Relaxed structures: C2/m Sb2AsS2(20-1) on Fdd2 Ba3P4(010)

3 cells of Sb2AsS2(20-1) on 3 of Ba3P4(010), with [010] along [103]; the film is strained by +3.7% and −2.0% in the plane and −0.1% along its normal. The learned potential PET-MAD placed the film on the substrate, for up to three pairs of terminations. DFT then relaxed up to 6 Å on each side of the interface, with the rest of the substrate held and the rest of the film rigid, and the same atoms of each slab alone.

The interface (30 As, 45 Ba, 60 P, 60 S and 60 Sb atoms), relaxed in r2SCAN+rVV10:
255
Lattice="-9.2758 -7.4118 0 9.2758 -7.4118 0 0 0 61.44" pbc="T T F"
Ba -4.43 -10.944 6.693
Ba 1.754 -10.944 6.693
Ba -1.338 -3.532 6.693
P -1.358 -9.756 6.761
P 4.825 -9.756 6.761
P 1.734 -2.344 6.761
P -6.206 -6.281 8.036
P -0.022 -6.281 8.036
P 6.161 -6.281 8.036
P -6.222 -8.578 8.091
P -0.038 -8.578 8.091
P 6.146 -8.578 8.091
Ba -3.05 -7.55 8.322
Ba 3.134 -7.55 8.322
Ba 0.042 -0.138 8.322
P 1.713 -12.536 9.435
P -1.379 -5.125 9.435
P 4.805 -5.125 9.435
Ba -1.422 -11.255 9.636
Ba -4.513 -3.843 9.636
Ba 1.67 -3.843 9.636
Ba -6.131 -7.476 11.188
Ba 0.053 -7.476 11.188
Ba 6.237 -7.476 11.188
P -2.956 -8.862 11.294
P 3.228 -8.862 11.294
P 0.136 -1.451 11.294
P -1.584 -9.964 12.643
P 4.6 -9.964 12.643
P 1.508 -2.552 12.643
Ba -4.635 -11.118 12.699
Ba 1.549 -11.118 12.699
Ba -1.543 -3.706 12.699
P -1.584 -12.271 12.755
P -4.676 -4.859 12.755
P 1.508 -4.859 12.755
P -6.054 -5.977 14.092
P 0.13 -5.977 14.092
P 6.314 -5.977 14.092
Ba 0.053 -14.746 14.177
Ba -3.039 -7.334 14.177
Ba 3.145 -7.334 14.177
Ba -1.493 -11.04 15.776
Ba 4.691 -11.04 15.776
Ba 1.599 -3.628 15.776
P -4.508 -9.683 15.86
P 1.676 -9.683 15.86
P -1.416 -2.271 15.86
P -3.13 -8.565 17.197
P 3.054 -8.565 17.197
P -0.038 -1.153 17.197
P -0.038 -13.67 17.31
Ba -6.181 -7.412 17.253
Ba 0.003 -7.412 17.253
Ba 6.187 -7.412 17.253
P -3.13 -6.258 17.31
P 3.054 -6.258 17.31
P -1.416 -12.553 18.646
P -4.508 -5.141 18.646
P 1.676 -5.141 18.646
Ba 1.599 -11.195 18.731
Ba -1.493 -3.784 18.731
Ba 4.691 -3.784 18.731
Ba -3.039 -7.49 20.33
Ba 3.145 -7.49 20.33
Ba 0.053 -0.078 20.33
P -6.054 -8.847 20.415
P 0.13 -8.847 20.415
P 6.314 -8.847 20.415
Ba -1.543 -11.118 21.808
P -4.676 -9.964 21.751
P 1.508 -9.964 21.751
Ba -4.635 -3.706 21.808
Ba 1.549 -3.706 21.808
P -1.584 -2.552 21.751
P 1.508 -12.271 21.864
P -1.584 -4.859 21.864
P 4.6 -4.859 21.864
P 0.12 -13.381 23.194
Ba -6.133 -7.343 23.227
P -2.941 -5.963 23.244
P 3.194 -5.973 23.153
Ba 0.145 -7.376 23.35
Ba 6.106 -7.355 23.399
Ba 1.662 -10.944 24.839
Ba 4.635 -3.713 24.899
Ba -1.429 -3.576 24.874
P 1.643 -2.236 24.984
P -1.341 -9.822 25.08
P 4.712 -9.63 25.156
Ba -0.006 -14.658 26.175
Ba -2.981 -7.459 26.211
P -6.176 -6.276 26.229
P -6.178 -8.523 26.263
P 0.187 -6.365 26.363
P -0.016 -8.644 26.476
P 6.144 -8.565 26.516
P 6.14 -6.308 26.605
Ba 3.066 -7.824 27.487
P 1.833 -12.517 27.61
Ba -4.292 -4.123 27.638
P -1.183 -5.239 27.651
P 4.651 -5.089 27.725
Ba 1.747 -3.44 27.972
Ba -1.381 -11.243 28.126
Sb -0.34 -6.359 30.021
Sb -6.438 -5.599 30.007
As 3.378 -10.344 30.346
Sb -0.076 -0.63 30.299
S -5.735 -8.968 30.377
Sb 3.77 -4.769 30.398
As 0.243 -12.83 30.549
Sb -3.083 -9.147 30.492
S -2.857 -6.429 30.474
S 0.092 -3.951 30.543
Sb -3.118 -3.054 30.542
S -0.306 -9.446 30.554
As 6.522 -7.847 30.552
S 3.258 -7.156 30.653
S -3.085 -11.978 30.872
S 0.623 -1.144 32.568
As 3.011 -10.183 32.74
S -0.051 -6.578 32.71
Sb -6.05 -8.69 32.806
S -5.635 -6.147 32.754
S -2.783 -3.631 32.84
Sb 0.312 -9.868 32.902
S -3.171 -9.047 32.869
S 3.082 -4.295 32.915
As 0.078 -12.553 32.956
As 6.275 -7.702 32.976
Sb -3.084 -6.205 33.019
Sb 0.553 -4.182 32.971
Sb 3.553 -7.578 33.115
Sb -2.584 -12.5 33.363
Sb -7.843 -6.74 35.681
Sb -4.751 -4.269 35.681
Sb -1.659 -1.799 35.681
As 1.826 -11.507 35.928
Sb -4.5 -10.439 35.949
As 4.918 -9.037 35.928
Sb -1.408 -7.968 35.949
S -4.248 -7.665 35.911
As 8.01 -6.566 35.928
Sb 1.683 -5.498 35.949
S -1.156 -5.195 35.911
S 1.936 -2.724 35.911
S -1.773 -10.625 36.212
S 1.319 -8.155 36.212
S 4.411 -5.684 36.212
S -7.259 -7.234 38.065
S -4.167 -4.764 38.065
S -1.075 -2.293 38.065
As 1.514 -11.293 38.339
As 4.606 -8.823 38.339
Sb -4.518 -7.412 38.325
As 7.698 -6.352 38.339
Sb -1.426 -4.941 38.325
Sb 1.666 -2.47 38.325
S -4.778 -10.188 38.362
S -1.686 -7.718 38.362
S 1.406 -5.247 38.362
Sb -1.187 -11.119 38.594
Sb 1.905 -8.648 38.594
Sb 4.997 -6.178 38.594
Sb -6.373 -5.42 41.108
Sb -3.281 -2.949 41.108
Sb -0.189 -0.478 41.108
S -5.87 -8.816 41.339
S -2.778 -6.345 41.339
S 0.314 -3.874 41.339
As 0.204 -12.657 41.355
As 3.296 -10.187 41.355
Sb -3.03 -9.118 41.376
As 6.388 -7.716 41.355
Sb 0.061 -6.648 41.376
Sb 3.153 -4.177 41.376
S -3.395 -11.775 41.639
S -0.303 -9.305 41.639
S 2.789 -6.834 41.639
S -5.789 -5.914 43.492
S -2.697 -3.444 43.492
S 0.395 -0.973 43.492
As -0.108 -12.444 43.766
As 2.984 -9.973 43.766
S -3.308 -8.868 43.789
Sb -6.14 -8.562 43.752
As 6.076 -7.503 43.766
S -0.216 -6.397 43.789
Sb -3.048 -6.091 43.752
S 2.876 -3.927 43.789
Sb 0.044 -3.621 43.752
Sb -2.809 -12.269 44.022
Sb 0.283 -9.799 44.022
Sb 3.375 -7.328 44.022
Sb -7.995 -6.57 46.535
Sb -4.903 -4.099 46.535
Sb -1.811 -1.629 46.535
As 1.674 -11.337 46.782
Sb -4.652 -10.269 46.803
As 4.766 -8.866 46.782
Sb -1.561 -7.798 46.803
S -4.4 -7.495 46.766
As 7.858 -6.396 46.782
Sb 1.531 -5.327 46.803
S -1.308 -5.025 46.766
S 1.784 -2.554 46.766
S -1.925 -10.455 47.066
S 1.167 -7.984 47.066
S 4.259 -5.514 47.066
S -7.411 -7.064 48.919
S -4.319 -4.594 48.919
S -1.227 -2.123 48.919
As 1.362 -11.123 49.193
S -4.93 -10.018 49.217
As 4.454 -8.653 49.193
S -1.838 -7.547 49.217
Sb -4.67 -7.241 49.179
As 7.546 -6.182 49.193
S 1.254 -5.077 49.217
Sb -1.578 -4.771 49.179
Sb 1.514 -2.3 49.179
Sb -1.339 -10.949 49.449
Sb 1.753 -8.478 49.449
Sb 4.845 -6.008 49.449
Sb -6.513 -5.246 51.981
Sb -3.421 -2.776 51.981
Sb -0.33 -0.305 51.981
As 0.06 -12.49 52.215
As 3.152 -10.019 52.215
Sb -3.251 -8.953 52.23
S -6.009 -8.611 52.18
As 6.244 -7.549 52.215
Sb -0.159 -6.482 52.23
S -2.917 -6.141 52.18
Sb 2.933 -4.012 52.23
S 0.175 -3.67 52.18
S -3.559 -11.581 52.472
S -0.467 -9.11 52.472
S 2.625 -6.639 52.472
S -5.892 -5.716 54.343
S -2.8 -3.246 54.343
S 0.291 -0.775 54.343
As -0.258 -12.248 54.605
As 2.834 -9.777 54.605
S -3.457 -8.68 54.636
Sb -6.177 -8.319 54.595
As 5.926 -7.307 54.605
S -0.366 -6.209 54.636
Sb -3.085 -5.848 54.595
S 2.727 -3.739 54.636
Sb 0.007 -3.377 54.595
Sb -2.946 -12.08 54.804
Sb 0.146 -9.609 54.804
Sb 3.238 -7.139 54.804

The strained slab of C2/m Sb2AsS2(20-1) alone (30 As, 60 S and 60 Sb atoms), relaxed in r2SCAN+rVV10:
150
Lattice="-9.2758 -7.4118 0 9.2758 -7.4118 0 0 0 38.4" pbc="T T F"
Sb -6.275 -5.558 6.949
Sb -3.181 -3.087 6.946
Sb -0.089 -0.617 6.948
As 0.302 -12.795 7.136
As 3.396 -10.325 7.139
S -5.746 -8.962 7.124
As 6.489 -7.853 7.138
S -2.655 -6.491 7.124
S 0.437 -4.021 7.123
Sb -3.039 -9.337 7.16
Sb 0.052 -6.866 7.161
Sb 3.143 -4.396 7.16
S -3.322 -11.936 7.433
S -0.229 -9.465 7.434
S 2.862 -6.995 7.432
S -5.651 -6.048 9.28
S -2.559 -3.577 9.277
S 0.533 -1.108 9.279
As 0.008 -12.584 9.543
As 3.1 -10.114 9.544
Sb -5.942 -8.677 9.531
As 6.193 -7.642 9.543
Sb -2.851 -6.206 9.531
Sb 0.241 -3.737 9.53
S -3.205 -9.023 9.565
S -0.113 -6.553 9.566
S 2.979 -4.082 9.565
Sb -2.693 -12.417 9.797
Sb 0.399 -9.948 9.799
Sb 3.491 -7.477 9.796
Sb -7.872 -6.697 12.319
Sb -4.78 -4.227 12.319
Sb -1.689 -1.756 12.319
S -4.278 -7.623 12.55
S -1.186 -5.152 12.55
S 1.906 -2.682 12.55
As 1.796 -11.465 12.566
Sb -4.53 -10.396 12.587
As 4.888 -8.994 12.566
Sb -1.438 -7.926 12.587
As 7.98 -6.524 12.566
Sb 1.654 -5.455 12.587
S -1.803 -10.583 12.85
S 1.289 -8.112 12.85
S 4.381 -5.641 12.85
S -7.289 -7.192 14.703
S -4.197 -4.721 14.703
S -1.105 -2.251 14.703
As 1.485 -11.251 14.977
S -4.807 -10.146 15.001
As 4.577 -8.781 14.977
S -1.716 -7.675 15.001
Sb -4.548 -7.369 14.963
As 7.668 -6.31 14.977
S 1.376 -5.205 15.001
Sb -1.456 -4.899 14.963
Sb 1.636 -2.428 14.963
Sb -1.216 -11.077 15.233
Sb 1.876 -8.606 15.233
Sb 4.967 -6.135 15.233
Sb -6.403 -5.377 17.746
Sb -3.311 -2.907 17.746
Sb -0.219 -0.436 17.746
As 0.174 -12.615 17.994
As 3.266 -10.144 17.994
Sb -3.06 -9.076 18.014
S -5.9 -8.773 17.977
As 6.358 -7.674 17.994
Sb 0.032 -6.606 18.014
S -2.808 -6.303 17.977
Sb 3.124 -4.135 18.014
S 0.284 -3.832 17.977
S -3.425 -11.733 18.277
S -0.333 -9.262 18.277
S 2.759 -6.792 18.277
S -5.819 -5.872 20.13
S -2.727 -3.401 20.13
S 0.365 -0.931 20.13
As -0.137 -12.401 20.404
As 2.954 -9.931 20.404
S -3.338 -8.825 20.428
Sb -6.17 -8.519 20.39
As 6.046 -7.46 20.404
S -0.246 -6.355 20.428
Sb -3.078 -6.049 20.39
S 2.846 -3.884 20.428
Sb 0.014 -3.578 20.39
Sb -2.838 -12.227 20.66
Sb 0.254 -9.756 20.66
Sb 3.345 -7.286 20.66
Sb -8.025 -6.527 23.173
Sb -4.933 -4.057 23.173
Sb -1.841 -1.586 23.173
As 1.644 -11.295 23.421
Sb -4.682 -10.226 23.441
As 4.736 -8.824 23.421
Sb -1.59 -7.756 23.441
S -4.43 -7.453 23.404
As 7.828 -6.353 23.421
Sb 1.502 -5.285 23.441
S -1.338 -4.982 23.404
S 1.754 -2.512 23.404
S -1.955 -10.413 23.704
S 1.137 -7.942 23.704
S 4.229 -5.471 23.704
S -7.441 -7.022 25.557
S -4.349 -4.551 25.557
S -1.257 -2.081 25.557
As 1.332 -11.081 25.831
As 4.424 -8.61 25.831
Sb -4.7 -7.199 25.817
As 7.516 -6.14 25.831
Sb -1.608 -4.728 25.817
Sb 1.484 -2.258 25.817
S -4.96 -9.976 25.855
S -1.868 -7.505 25.855
S 1.224 -5.034 25.855
Sb -1.369 -10.906 26.087
Sb 1.723 -8.436 26.087
Sb 4.815 -5.965 26.087
Sb 2.733 -12.616 28.62
Sb 5.825 -10.145 28.62
Sb 8.916 -7.675 28.62
S -6.038 -8.569 28.818
S -2.946 -6.098 28.818
S 0.145 -3.628 28.818
As 0.03 -12.447 28.854
As 3.122 -9.977 28.854
Sb -3.281 -8.911 28.868
As 6.214 -7.506 28.854
Sb -0.189 -6.44 28.868
Sb 2.903 -3.969 28.868
S -3.588 -11.538 29.11
S -0.497 -9.067 29.11
S 2.595 -6.597 29.11
S -5.922 -5.674 30.981
S -2.83 -3.203 30.981
S 0.262 -0.733 30.981
As -0.288 -12.206 31.243
As 2.804 -9.735 31.243
Sb -6.207 -8.276 31.234
As 5.896 -7.264 31.243
Sb -3.115 -5.806 31.234
Sb -0.023 -3.335 31.234
S -3.487 -8.638 31.275
S -0.395 -6.167 31.275
S 2.697 -3.696 31.275
Sb -2.976 -12.037 31.442
Sb 0.116 -9.567 31.442
Sb 3.208 -7.096 31.442
